Relaxed structures from a DFT study of Te on Ru's site at the coherent twin boundary on (10-12) in Ru (P63/mmc)

They can include metastable forms and reference structures, such as a clean host or a free molecule. Learned potentials proposed many of the starting structures, and made any amorphous part.

A guest at one site (Ru263Te), relaxed in r2SCAN:
264
Lattice="8.1128 -6.3332 0 8.1128 6.3332 0 0 0 34.8499" pbc="T T T"
Ru 2.705 -0.399 0.451
Ru 5.409 -0.398 0.454
Ru 8.114 -0.397 0.453
Ru 10.815 -0.397 0.453
Ru 13.521 -0.398 0.454
Ru 8.112 5.934 0.451
Ru 5.408 -4.147 0.972
Ru 8.114 -4.148 0.969
Ru 10.816 -4.148 0.969
Ru 5.409 2.187 0.972
Ru 8.113 2.186 0.972
Ru 10.817 2.186 0.972
Ru 4.054 -2.139 2.009
Ru 6.762 -2.138 2.005
Ru 9.465 -2.135 2.017
Ru 12.168 -2.138 2.005
Ru 6.763 4.194 2.009
Ru 9.465 4.195 2.009
Ru 4.055 0.453 2.547
Ru 6.76 0.457 2.547
Ru 12.17 0.457 2.547
Ru 14.875 0.453 2.547
Ru 1.352 0.46 2.555
Ru 9.465 0.455 2.557
Ru 5.407 -3.862 3.603
Ru 8.114 -3.86 3.608
Ru 10.816 -3.86 3.608
Ru 5.41 2.472 3.603
Ru 8.111 2.473 3.606
Ru 10.818 2.473 3.606
Ru 2.706 -1.271 4.101
Ru 5.408 -1.269 4.095
Ru 8.111 -1.276 4.094
Ru 10.818 -1.276 4.094
Ru 13.522 -1.269 4.095
Ru 8.112 5.062 4.101
Ru 1.352 0.72 5.178
Ru 4.056 0.719 5.179
Ru 6.761 0.721 5.176
Ru 9.465 0.711 5.188
Ru 12.169 0.721 5.176
Ru 14.874 0.719 5.179
Ru 4.052 -3.036 5.715
Ru 6.76 -3.039 5.699
Ru 9.465 -3.03 5.725
Ru 12.17 -3.039 5.699
Ru 6.765 3.297 5.715
Ru 9.465 3.301 5.71
Ru 2.698 -1.032 6.687
Ru 5.397 -1.047 6.666
Ru 8.075 -1.043 6.669
Ru 10.855 -1.043 6.669
Ru 13.533 -1.047 6.666
Ru 8.119 5.301 6.687
Ru 8.113 -4.66 7.317
Ru 2.704 1.674 7.317
Ru 5.399 1.712 7.328
Ru 8.085 1.727 7.3
Ru 10.845 1.727 7.3
Ru 13.531 1.712 7.328
Ru 9.465 -2.836 8.64
Ru 4.065 -2.731 8.64
Ru 6.773 -2.747 8.64
Ru 12.157 -2.747 8.64
Ru 1.352 -0.16 8.64
Ru 4.074 -0.157 8.64
Ru 6.633 -0.152 8.64
Ru 12.297 -0.152 8.64
Ru 14.856 -0.157 8.64
Te 9.465 -0.126 8.64
Ru 6.752 3.602 8.64
Ru 9.465 3.606 8.64
Ru 8.113 -4.66 9.962
Ru 2.704 1.674 9.962
Ru 5.399 1.712 9.952
Ru 8.085 1.727 9.98
Ru 10.845 1.727 9.98
Ru 13.531 1.712 9.952
Ru 2.698 -1.032 10.592
Ru 5.397 -1.047 10.614
Ru 8.075 -1.043 10.611
Ru 10.855 -1.043 10.611
Ru 13.533 -1.047 10.614
Ru 8.119 5.301 10.592
Ru 4.052 -3.036 11.564
Ru 6.76 -3.039 11.581
Ru 9.465 -3.03 11.555
Ru 12.17 -3.039 11.581
Ru 6.765 3.297 11.564
Ru 9.465 3.301 11.569
Ru 1.352 0.72 12.101
Ru 4.056 0.719 12.101
Ru 6.761 0.721 12.104
Ru 9.465 0.711 12.091
Ru 12.169 0.721 12.104
Ru 14.874 0.719 12.101
Ru 2.706 -1.271 13.179
Ru 5.408 -1.269 13.184
Ru 8.111 -1.276 13.185
Ru 10.818 -1.276 13.185
Ru 13.522 -1.269 13.184
Ru 8.112 5.062 13.179
Ru 5.407 -3.862 13.676
Ru 8.114 -3.86 13.672
Ru 10.816 -3.86 13.672
Ru 5.41 2.472 13.676
Ru 8.111 2.473 13.673
Ru 10.818 2.473 13.673
Ru 1.352 0.46 14.724
Ru 4.055 0.453 14.732
Ru 6.76 0.457 14.732
Ru 9.465 0.455 14.722
Ru 12.17 0.457 14.732
Ru 14.875 0.453 14.732
Ru 4.054 -2.139 15.271
Ru 6.762 -2.138 15.274
Ru 9.465 -2.135 15.263
Ru 12.168 -2.138 15.274
Ru 6.763 4.194 15.271
Ru 9.465 4.195 15.27
Ru 5.408 -4.147 16.307
Ru 8.114 -4.148 16.31
Ru 10.816 -4.148 16.31
Ru 5.409 2.187 16.307
Ru 8.113 2.186 16.307
Ru 10.817 2.186 16.307
Ru 2.705 -0.399 16.828
Ru 5.409 -0.398 16.825
Ru 8.114 -0.397 16.826
Ru 10.815 -0.397 16.826
Ru 13.521 -0.398 16.825
Ru 8.112 5.934 16.828
Ru 4.056 -2.419 17.893
Ru 6.761 -2.416 17.892
Ru 9.465 -2.419 17.889
Ru 12.169 -2.416 17.892
Ru 6.761 3.915 17.893
Ru 9.465 3.918 17.891
Ru 6.761 -5.001 18.411
Ru 9.465 -5.003 18.412
Ru 4.056 1.332 18.411
Ru 6.761 1.332 18.41
Ru 9.465 1.333 18.411
Ru 12.168 1.332 18.41
Ru 2.705 -0.677 19.449
Ru 5.409 -0.677 19.448
Ru 8.113 -0.677 19.448
Ru 10.817 -0.677 19.448
Ru 13.521 -0.677 19.448
Ru 8.113 5.656 19.449
Ru 5.408 -3.271 19.988
Ru 8.113 -3.27 19.988
Ru 10.817 -3.27 19.988
Ru 5.409 3.063 19.988
Ru 8.113 3.064 19.987
Ru 10.816 3.064 19.987
Ru 1.352 1.044 21.046
Ru 4.057 1.046 21.044
Ru 6.761 1.044 21.044
Ru 9.465 1.044 21.046
Ru 12.169 1.044 21.044
Ru 14.873 1.046 21.044
Ru 4.056 -1.544 21.539
Ru 6.761 -1.544 21.538
Ru 9.465 -1.545 21.538
Ru 12.169 -1.544 21.538
Ru 6.761 4.789 21.539
Ru 9.465 4.789 21.538
Ru 5.409 -3.534 22.617
Ru 8.113 -3.535 22.616
Ru 10.817 -3.535 22.616
Ru 5.409 2.799 22.617
Ru 8.113 2.798 22.617
Ru 10.817 2.798 22.617
Ru 8.112 -6.116 23.148
Ru 2.705 0.217 23.148
Ru 5.408 0.218 23.147
Ru 8.113 0.218 23.148
Ru 10.817 0.218 23.148
Ru 13.522 0.218 23.147
Ru 4.057 -1.78 24.115
Ru 6.761 -1.78 24.116
Ru 9.465 -1.779 24.115
Ru 12.169 -1.78 24.116
Ru 6.76 4.553 24.115
Ru 9.465 4.553 24.116
Ru 6.761 -4.509 24.756
Ru 9.465 -4.51 24.756
Ru 4.056 1.824 24.756
Ru 6.761 1.822 24.757
Ru 9.465 1.824 24.756
Ru 12.169 1.822 24.757
Ru 5.408 -2.658 26.065
Ru 8.113 -2.658 26.065
Ru 10.816 -2.658 26.065
Ru 2.704 -0.068 26.065
Ru 5.408 -0.068 26.065
Ru 8.113 -0.068 26.065
Ru 10.817 -0.068 26.065
Ru 13.522 -0.068 26.065
Ru 5.409 3.675 26.065
Ru 8.112 3.676 26.065
Ru 10.818 3.676 26.065
Ru 8.113 6.265 26.065
Ru 6.761 -4.509 27.373
Ru 9.465 -4.51 27.373
Ru 4.056 1.824 27.373
Ru 6.761 1.822 27.373
Ru 9.465 1.824 27.373
Ru 12.169 1.822 27.373
Ru 4.057 -1.78 28.014
Ru 6.761 -1.78 28.013
Ru 9.465 -1.779 28.014
Ru 12.169 -1.78 28.013
Ru 6.76 4.553 28.014
Ru 9.465 4.553 28.013
Ru 8.112 -6.116 28.981
Ru 2.705 0.217 28.981
Ru 5.408 0.218 28.982
Ru 8.113 0.218 28.981
Ru 10.817 0.218 28.981
Ru 13.522 0.218 28.982
Ru 5.409 -3.534 29.512
Ru 8.113 -3.535 29.513
Ru 10.817 -3.535 29.513
Ru 5.409 2.799 29.512
Ru 8.113 2.798 29.512
Ru 10.817 2.798 29.512
Ru 4.056 -1.544 30.59
Ru 6.761 -1.544 30.591
Ru 9.465 -1.545 30.591
Ru 12.169 -1.544 30.591
Ru 6.761 4.789 30.59
Ru 9.465 4.789 30.591
Ru 1.352 1.044 31.084
Ru 4.057 1.046 31.085
Ru 6.761 1.044 31.085
Ru 9.465 1.044 31.084
Ru 12.169 1.044 31.085
Ru 14.873 1.046 31.085
Ru 5.408 -3.271 32.141
Ru 8.113 -3.27 32.141
Ru 10.817 -3.27 32.141
Ru 5.409 3.063 32.141
Ru 8.113 3.064 32.142
Ru 10.816 3.064 32.142
Ru 2.705 -0.677 32.68
Ru 5.409 -0.677 32.682
Ru 8.113 -0.677 32.681
Ru 10.817 -0.677 32.681
Ru 13.521 -0.677 32.682
Ru 8.113 5.656 32.68
Ru 6.761 -5.001 33.719
Ru 9.465 -5.003 33.718
Ru 4.056 1.332 33.719
Ru 6.761 1.332 33.719
Ru 9.465 1.333 33.718
Ru 12.168 1.332 33.719
Ru 4.056 -2.419 34.236
Ru 6.761 -2.416 34.237
Ru 9.465 -2.419 34.24
Ru 12.169 -2.416 34.237
Ru 6.761 3.915 34.236
Ru 9.465 3.918 34.239

A guest at one site (Ru263Te), relaxed in r2SCAN:
264
Lattice="8.1128 -6.3332 0 8.1128 6.3332 0 0 0 34.8499" pbc="T T T"
Ru 2.705 -0.401 0.442
Ru 5.407 -0.395 0.447
Ru 8.111 -0.395 0.448
Ru 10.819 -0.395 0.448
Ru 13.523 -0.395 0.447
Ru 8.112 5.932 0.442
Ru 5.409 -4.144 0.966
Ru 8.111 -4.149 0.958
Ru 10.819 -4.149 0.958
Ru 5.408 2.189 0.966
Ru 8.113 2.186 0.962
Ru 10.817 2.186 0.962
Ru 4.056 -2.138 2.002
Ru 6.759 -2.134 1.998
Ru 9.465 -2.142 1.996
Ru 12.171 -2.134 1.998
Ru 6.761 4.195 2.002
Ru 9.465 4.199 2.008
Ru 1.352 0.458 2.54
Ru 4.058 0.457 2.546
Ru 6.757 0.46 2.542
Ru 9.465 0.458 2.542
Ru 12.173 0.46 2.542
Ru 14.872 0.457 2.546
Ru 5.408 -3.86 3.598
Ru 8.107 -3.863 3.58
Ru 10.823 -3.863 3.58
Ru 5.409 2.473 3.598
Ru 8.111 2.476 3.6
Ru 10.818 2.476 3.6
Ru 2.706 -1.272 4.094
Ru 5.411 -1.273 4.095
Ru 8.11 -1.268 4.078
Ru 10.82 -1.268 4.078
Ru 13.519 -1.273 4.095
Ru 8.111 5.061 4.094
Ru 1.352 0.731 5.167
Ru 4.065 0.72 5.164
Ru 6.767 0.719 5.178
Ru 9.465 0.723 5.172
Ru 12.163 0.719 5.178
Ru 14.865 0.72 5.164
Ru 9.465 -3.019 5.643
Ru 4.058 -3.035 5.709
Ru 6.768 -3.032 5.698
Ru 12.162 -3.032 5.698
Ru 6.759 3.299 5.709
Ru 9.465 3.306 5.71
Ru 8.079 -0.989 6.64
Ru 10.851 -0.989 6.64
Ru 2.702 -1.045 6.68
Ru 5.411 -1.042 6.681
Ru 13.519 -1.042 6.681
Ru 8.115 5.288 6.68
Ru 8.079 -4.734 7.235
Ru 2.738 1.599 7.235
Ru 5.395 1.699 7.324
Ru 8.124 1.703 7.328
Ru 10.806 1.703 7.328
Ru 13.535 1.699 7.324
Ru 4.074 -2.759 8.64
Te 9.465 -2.818 8.64
Ru 6.738 -2.719 8.64
Ru 12.192 -2.719 8.64
Ru 1.352 -0.165 8.64
Ru 4.06 -0.176 8.64
Ru 9.465 -0.184 8.64
Ru 14.87 -0.176 8.64
Ru 6.76 -0.13 8.64
Ru 12.17 -0.13 8.64
Ru 6.743 3.574 8.64
Ru 9.465 3.593 8.64
Ru 8.079 -4.734 10.045
Ru 2.738 1.599 10.045
Ru 5.395 1.699 9.956
Ru 8.124 1.703 9.952
Ru 10.806 1.703 9.952
Ru 13.535 1.699 9.956
Ru 2.702 -1.045 10.6
Ru 5.411 -1.042 10.598
Ru 8.079 -0.989 10.639
Ru 10.851 -0.989 10.639
Ru 13.519 -1.042 10.598
Ru 8.115 5.288 10.6
Ru 4.058 -3.035 11.57
Ru 6.768 -3.032 11.581
Ru 9.465 -3.019 11.637
Ru 12.162 -3.032 11.581
Ru 6.759 3.299 11.57
Ru 9.465 3.306 11.57
Ru 1.352 0.731 12.113
Ru 4.065 0.72 12.116
Ru 6.767 0.719 12.102
Ru 9.465 0.723 12.107
Ru 12.163 0.719 12.102
Ru 14.865 0.72 12.116
Ru 2.706 -1.272 13.186
Ru 5.411 -1.273 13.184
Ru 8.11 -1.268 13.202
Ru 10.82 -1.268 13.202
Ru 13.519 -1.273 13.184
Ru 8.111 5.061 13.186
Ru 5.408 -3.86 13.681
Ru 8.107 -3.863 13.699
Ru 10.823 -3.863 13.699
Ru 5.409 2.473 13.681
Ru 8.111 2.476 13.679
Ru 10.818 2.476 13.679
Ru 1.352 0.458 14.74
Ru 4.058 0.457 14.733
Ru 6.757 0.46 14.737
Ru 9.465 0.458 14.738
Ru 12.173 0.46 14.737
Ru 14.872 0.457 14.733
Ru 4.056 -2.138 15.277
Ru 6.759 -2.134 15.281
Ru 9.465 -2.142 15.284
Ru 12.171 -2.134 15.281
Ru 6.761 4.195 15.277
Ru 9.465 4.199 15.272
Ru 5.409 -4.144 16.314
Ru 8.111 -4.149 16.322
Ru 10.819 -4.149 16.322
Ru 5.408 2.189 16.314
Ru 8.113 2.186 16.317
Ru 10.817 2.186 16.317
Ru 2.705 -0.401 16.837
Ru 5.407 -0.395 16.833
Ru 8.111 -0.395 16.832
Ru 10.819 -0.395 16.832
Ru 13.523 -0.395 16.833
Ru 8.112 5.932 16.837
Ru 4.057 -2.415 17.897
Ru 6.76 -2.416 17.901
Ru 9.465 -2.416 17.899
Ru 12.17 -2.416 17.901
Ru 6.76 3.918 17.897
Ru 9.465 3.918 17.896
Ru 6.76 -5 18.418
Ru 9.465 -5.003 18.419
Ru 4.057 1.333 18.418
Ru 6.76 1.333 18.416
Ru 9.465 1.336 18.414
Ru 12.17 1.333 18.416
Ru 2.705 -0.677 19.455
Ru 5.408 -0.676 19.454
Ru 8.113 -0.676 19.454
Ru 10.817 -0.676 19.454
Ru 13.522 -0.676 19.454
Ru 8.112 5.657 19.455
Ru 5.409 -3.27 19.994
Ru 8.113 -3.27 19.994
Ru 10.817 -3.27 19.994
Ru 5.408 3.063 19.994
Ru 8.113 3.063 19.992
Ru 10.817 3.063 19.992
Ru 1.352 1.046 21.05
Ru 4.056 1.045 21.05
Ru 6.761 1.046 21.048
Ru 9.465 1.046 21.049
Ru 12.169 1.046 21.048
Ru 14.874 1.045 21.05
Ru 4.057 -1.544 21.542
Ru 6.761 -1.544 21.543
Ru 9.465 -1.543 21.544
Ru 12.169 -1.544 21.543
Ru 6.76 4.79 21.542
Ru 9.465 4.789 21.543
Ru 5.408 -3.534 22.621
Ru 8.113 -3.534 22.621
Ru 10.817 -3.534 22.621
Ru 5.409 2.799 22.621
Ru 8.112 2.799 22.62
Ru 10.818 2.799 22.62
Ru 8.113 -6.115 23.151
Ru 2.704 0.218 23.151
Ru 5.409 0.218 23.151
Ru 8.113 0.218 23.151
Ru 10.817 0.218 23.151
Ru 13.521 0.218 23.151
Ru 4.056 -1.778 24.118
Ru 6.761 -1.778 24.118
Ru 9.465 -1.778 24.119
Ru 12.169 -1.778 24.118
Ru 6.761 4.555 24.118
Ru 9.465 4.555 24.118
Ru 6.761 -4.509 24.757
Ru 9.465 -4.509 24.756
Ru 4.057 1.824 24.757
Ru 6.76 1.825 24.757
Ru 9.465 1.824 24.757
Ru 12.169 1.825 24.757
Ru 5.409 -2.658 26.065
Ru 8.112 -2.658 26.065
Ru 10.818 -2.658 26.065
Ru 2.704 -0.069 26.065
Ru 5.409 -0.069 26.065
Ru 8.113 -0.069 26.065
Ru 10.817 -0.069 26.065
Ru 13.521 -0.069 26.065
Ru 5.408 3.676 26.065
Ru 8.113 3.676 26.065
Ru 10.817 3.676 26.065
Ru 8.113 6.264 26.065
Ru 6.761 -4.509 27.372
Ru 9.465 -4.509 27.373
Ru 4.057 1.824 27.372
Ru 6.76 1.825 27.373
Ru 9.465 1.824 27.372
Ru 12.169 1.825 27.373
Ru 4.056 -1.778 28.011
Ru 6.761 -1.778 28.011
Ru 9.465 -1.778 28.01
Ru 12.169 -1.778 28.011
Ru 6.761 4.555 28.011
Ru 9.465 4.555 28.011
Ru 8.113 -6.115 28.978
Ru 2.704 0.218 28.978
Ru 5.409 0.218 28.978
Ru 8.113 0.218 28.978
Ru 10.817 0.218 28.978
Ru 13.521 0.218 28.978
Ru 5.408 -3.534 29.508
Ru 8.113 -3.534 29.509
Ru 10.817 -3.534 29.509
Ru 5.409 2.799 29.508
Ru 8.112 2.799 29.509
Ru 10.818 2.799 29.509
Ru 4.057 -1.544 30.587
Ru 6.761 -1.544 30.586
Ru 9.465 -1.543 30.585
Ru 12.169 -1.544 30.586
Ru 6.76 4.79 30.587
Ru 9.465 4.789 30.586
Ru 1.352 1.046 31.08
Ru 4.056 1.045 31.079
Ru 6.761 1.046 31.081
Ru 9.465 1.046 31.081
Ru 12.169 1.046 31.081
Ru 14.874 1.045 31.079
Ru 5.409 -3.27 32.135
Ru 8.113 -3.27 32.135
Ru 10.817 -3.27 32.135
Ru 5.408 3.063 32.135
Ru 8.113 3.063 32.137
Ru 10.817 3.063 32.137
Ru 2.705 -0.677 32.674
Ru 5.408 -0.676 32.675
Ru 8.113 -0.676 32.675
Ru 10.817 -0.676 32.675
Ru 13.522 -0.676 32.675
Ru 8.112 5.657 32.674
Ru 6.76 -5 33.712
Ru 9.465 -5.003 33.71
Ru 4.057 1.333 33.712
Ru 6.76 1.333 33.713
Ru 9.465 1.336 33.715
Ru 12.17 1.333 33.713
Ru 4.057 -2.415 34.232
Ru 6.76 -2.416 34.228
Ru 9.465 -2.416 34.23
Ru 12.17 -2.416 34.228
Ru 6.76 3.918 34.232
Ru 9.465 3.918 34.233

A guest at one site (Ru263Te), relaxed in r2SCAN:
264
Lattice="8.1128 -6.3332 0 8.1128 6.3332 0 0 0 34.8499" pbc="T T T"
Ru 2.706 -0.412 0.445
Ru 13.52 -0.412 0.445
Ru 5.408 -0.411 0.45
Ru 8.113 -0.41 0.451
Ru 10.817 -0.411 0.45
Ru 8.113 5.925 0.452
Ru 5.409 -4.158 0.962
Ru 8.113 -4.161 0.965
Ru 10.817 -4.158 0.962
Ru 5.409 2.171 0.966
Ru 8.113 2.177 0.972
Ru 10.817 2.171 0.966
Ru 4.059 -2.152 1.999
Ru 6.761 -2.15 2.007
Ru 9.465 -2.15 2.007
Ru 12.167 -2.152 1.999
Ru 6.76 4.182 2.003
Ru 9.465 4.182 2.003
Ru 1.352 0.44 2.538
Ru 4.06 0.443 2.548
Ru 6.757 0.443 2.544
Ru 9.469 0.443 2.544
Ru 12.165 0.443 2.548
Ru 14.874 0.44 2.538
Ru 5.404 -3.881 3.588
Ru 8.113 -3.879 3.589
Ru 10.822 -3.881 3.588
Ru 5.407 2.461 3.606
Ru 8.113 2.452 3.598
Ru 10.818 2.461 3.606
Ru 2.71 -1.29 4.089
Ru 5.411 -1.291 4.111
Ru 8.113 -1.285 4.107
Ru 10.815 -1.291 4.111
Ru 13.516 -1.29 4.089
Ru 8.113 5.039 4.106
Ru 1.365 0.669 5.146
Ru 14.861 0.669 5.146
Ru 4.06 0.705 5.177
Ru 6.762 0.702 5.185
Ru 9.463 0.702 5.185
Ru 12.166 0.705 5.177
Ru 4.064 -3.039 5.704
Ru 6.733 -3.006 5.658
Ru 9.493 -3.006 5.658
Ru 12.162 -3.039 5.704
Ru 6.76 3.276 5.693
Ru 9.466 3.276 5.693
Ru 2.708 -1.052 6.671
Ru 13.517 -1.052 6.671
Ru 5.411 -1.034 6.704
Ru 8.113 -1.025 6.691
Ru 10.815 -1.034 6.704
Ru 8.113 5.219 6.678
Ru 2.782 1.7 7.341
Ru 5.389 1.702 7.332
Ru 8.113 1.717 7.341
Ru 10.837 1.702 7.332
Ru 13.443 1.7 7.341
Te 8.113 -4.518 7.352
Ru 1.385 -0.154 8.633
Ru 4.037 -0.166 8.644
Ru 12.189 -0.166 8.644
Ru 14.841 -0.154 8.633
Ru 6.78 -0.115 8.642
Ru 9.446 -0.115 8.642
Ru 4.038 -2.751 8.656
Ru 12.188 -2.751 8.656
Ru 6.764 3.585 8.663
Ru 9.462 3.585 8.663
Ru 6.705 -2.652 8.775
Ru 9.521 -2.652 8.775
Ru 2.711 1.691 9.972
Ru 5.407 1.692 9.968
Ru 8.113 1.711 9.962
Ru 10.819 1.692 9.968
Ru 13.515 1.691 9.972
Ru 8.113 -4.684 10.058
Ru 2.701 -1.021 10.605
Ru 5.421 -1.013 10.598
Ru 8.113 -1.028 10.594
Ru 10.805 -1.013 10.598
Ru 13.524 -1.021 10.605
Ru 8.113 5.324 10.583
Ru 4.057 -3.015 11.569
Ru 6.755 -3.015 11.571
Ru 9.47 -3.015 11.571
Ru 12.168 -3.015 11.569
Ru 6.761 3.318 11.562
Ru 9.465 3.318 11.562
Ru 1.359 0.726 12.123
Ru 4.053 0.736 12.101
Ru 6.758 0.738 12.109
Ru 9.468 0.738 12.109
Ru 12.173 0.736 12.101
Ru 14.867 0.726 12.123
Ru 2.705 -1.258 13.178
Ru 5.407 -1.256 13.176
Ru 8.113 -1.26 13.172
Ru 10.819 -1.256 13.176
Ru 13.52 -1.258 13.178
Ru 8.113 5.066 13.181
Ru 8.113 -3.851 13.681
Ru 5.407 -3.845 13.678
Ru 10.818 -3.845 13.678
Ru 5.41 2.483 13.671
Ru 8.113 2.49 13.667
Ru 10.816 2.483 13.671
Ru 1.354 0.464 14.736
Ru 4.057 0.464 14.732
Ru 6.761 0.465 14.731
Ru 9.464 0.465 14.731
Ru 12.168 0.464 14.732
Ru 14.872 0.464 14.736
Ru 4.056 -2.128 15.27
Ru 6.761 -2.129 15.269
Ru 9.465 -2.129 15.269
Ru 12.169 -2.128 15.27
Ru 6.761 4.204 15.272
Ru 9.464 4.204 15.272
Ru 5.409 -4.138 16.309
Ru 8.113 -4.137 16.309
Ru 10.817 -4.138 16.309
Ru 5.409 2.197 16.305
Ru 8.113 2.192 16.311
Ru 10.817 2.197 16.305
Ru 2.704 -0.388 16.827
Ru 5.408 -0.389 16.826
Ru 8.113 -0.386 16.824
Ru 10.817 -0.389 16.826
Ru 13.522 -0.388 16.827
Ru 8.113 5.942 16.829
Ru 4.056 -2.41 17.892
Ru 6.761 -2.409 17.891
Ru 9.465 -2.409 17.891
Ru 12.17 -2.41 17.892
Ru 6.76 3.923 17.891
Ru 9.465 3.923 17.891
Ru 6.761 -4.995 18.411
Ru 9.465 -4.995 18.411
Ru 4.057 1.338 18.411
Ru 6.76 1.337 18.411
Ru 9.466 1.337 18.411
Ru 12.168 1.338 18.411
Ru 2.704 -0.671 19.449
Ru 5.409 -0.671 19.446
Ru 8.113 -0.671 19.448
Ru 10.817 -0.671 19.446
Ru 13.521 -0.671 19.449
Ru 8.113 5.662 19.448
Ru 5.409 -3.265 19.988
Ru 8.113 -3.264 19.987
Ru 10.817 -3.265 19.988
Ru 5.408 3.069 19.987
Ru 8.113 3.068 19.988
Ru 10.818 3.069 19.987
Ru 1.352 1.049 21.044
Ru 4.056 1.05 21.044
Ru 6.76 1.05 21.044
Ru 9.465 1.05 21.044
Ru 12.169 1.05 21.044
Ru 14.874 1.049 21.044
Ru 4.057 -1.54 21.538
Ru 6.761 -1.541 21.538
Ru 9.465 -1.541 21.538
Ru 12.169 -1.54 21.538
Ru 6.761 4.792 21.538
Ru 9.465 4.792 21.538
Ru 5.408 -3.531 22.616
Ru 8.113 -3.531 22.616
Ru 10.817 -3.531 22.616
Ru 5.409 2.802 22.616
Ru 8.113 2.802 22.615
Ru 10.817 2.802 22.616
Ru 8.113 -6.113 23.145
Ru 2.704 0.22 23.146
Ru 5.409 0.22 23.145
Ru 8.113 0.219 23.146
Ru 10.817 0.22 23.145
Ru 13.522 0.22 23.146
Ru 4.056 -1.777 24.115
Ru 6.76 -1.777 24.114
Ru 9.465 -1.777 24.114
Ru 12.169 -1.777 24.115
Ru 6.761 4.556 24.115
Ru 9.465 4.556 24.115
Ru 6.761 -4.511 24.755
Ru 9.465 -4.511 24.755
Ru 4.056 1.823 24.755
Ru 6.761 1.822 24.754
Ru 9.465 1.822 24.754
Ru 12.169 1.823 24.755
Ru 5.409 -2.66 26.061
Ru 8.113 -2.66 26.061
Ru 10.817 -2.66 26.061
Ru 2.704 -0.072 26.061
Ru 5.408 -0.071 26.064
Ru 8.113 -0.071 26.061
Ru 10.817 -0.071 26.064
Ru 13.521 -0.072 26.061
Ru 5.409 3.673 26.061
Ru 8.113 3.673 26.061
Ru 10.817 3.673 26.061
Ru 8.113 6.262 26.065
Ru 6.761 -4.512 27.371
Ru 9.465 -4.512 27.371
Ru 4.056 1.82 27.371
Ru 6.761 1.82 27.371
Ru 9.465 1.82 27.371
Ru 12.169 1.82 27.371
Ru 4.056 -1.786 28.01
Ru 6.761 -1.786 28.01
Ru 9.465 -1.786 28.01
Ru 12.169 -1.786 28.01
Ru 6.76 4.548 28.01
Ru 9.465 4.548 28.01
Ru 8.113 -6.123 28.976
Ru 2.704 0.212 28.978
Ru 5.409 0.21 28.975
Ru 8.113 0.211 28.979
Ru 10.817 0.21 28.975
Ru 13.521 0.212 28.978
Ru 5.409 -3.542 29.509
Ru 8.113 -3.542 29.508
Ru 10.817 -3.542 29.509
Ru 5.408 2.792 29.509
Ru 8.113 2.791 29.508
Ru 10.817 2.792 29.509
Ru 4.057 -1.552 30.587
Ru 6.762 -1.553 30.587
Ru 9.464 -1.553 30.587
Ru 12.169 -1.552 30.587
Ru 6.761 4.781 30.586
Ru 9.465 4.781 30.586
Ru 1.352 1.036 31.081
Ru 4.057 1.036 31.08
Ru 6.76 1.036 31.081
Ru 9.465 1.036 31.081
Ru 12.169 1.036 31.08
Ru 14.873 1.036 31.081
Ru 5.409 -3.279 32.138
Ru 8.113 -3.278 32.137
Ru 10.817 -3.279 32.138
Ru 5.408 3.054 32.136
Ru 8.113 3.053 32.138
Ru 10.817 3.054 32.136
Ru 2.703 -0.686 32.676
Ru 5.409 -0.687 32.677
Ru 8.113 -0.683 32.679
Ru 10.816 -0.687 32.677
Ru 13.523 -0.686 32.676
Ru 8.113 5.646 32.677
Ru 6.762 -5.013 33.713
Ru 9.464 -5.013 33.713
Ru 4.057 1.32 33.713
Ru 6.761 1.32 33.713
Ru 9.465 1.32 33.713
Ru 12.169 1.32 33.713
Ru 4.057 -2.43 34.231
Ru 6.76 -2.429 34.234
Ru 9.465 -2.429 34.234
Ru 12.169 -2.43 34.231
Ru 6.761 3.903 34.231
Ru 9.465 3.903 34.231
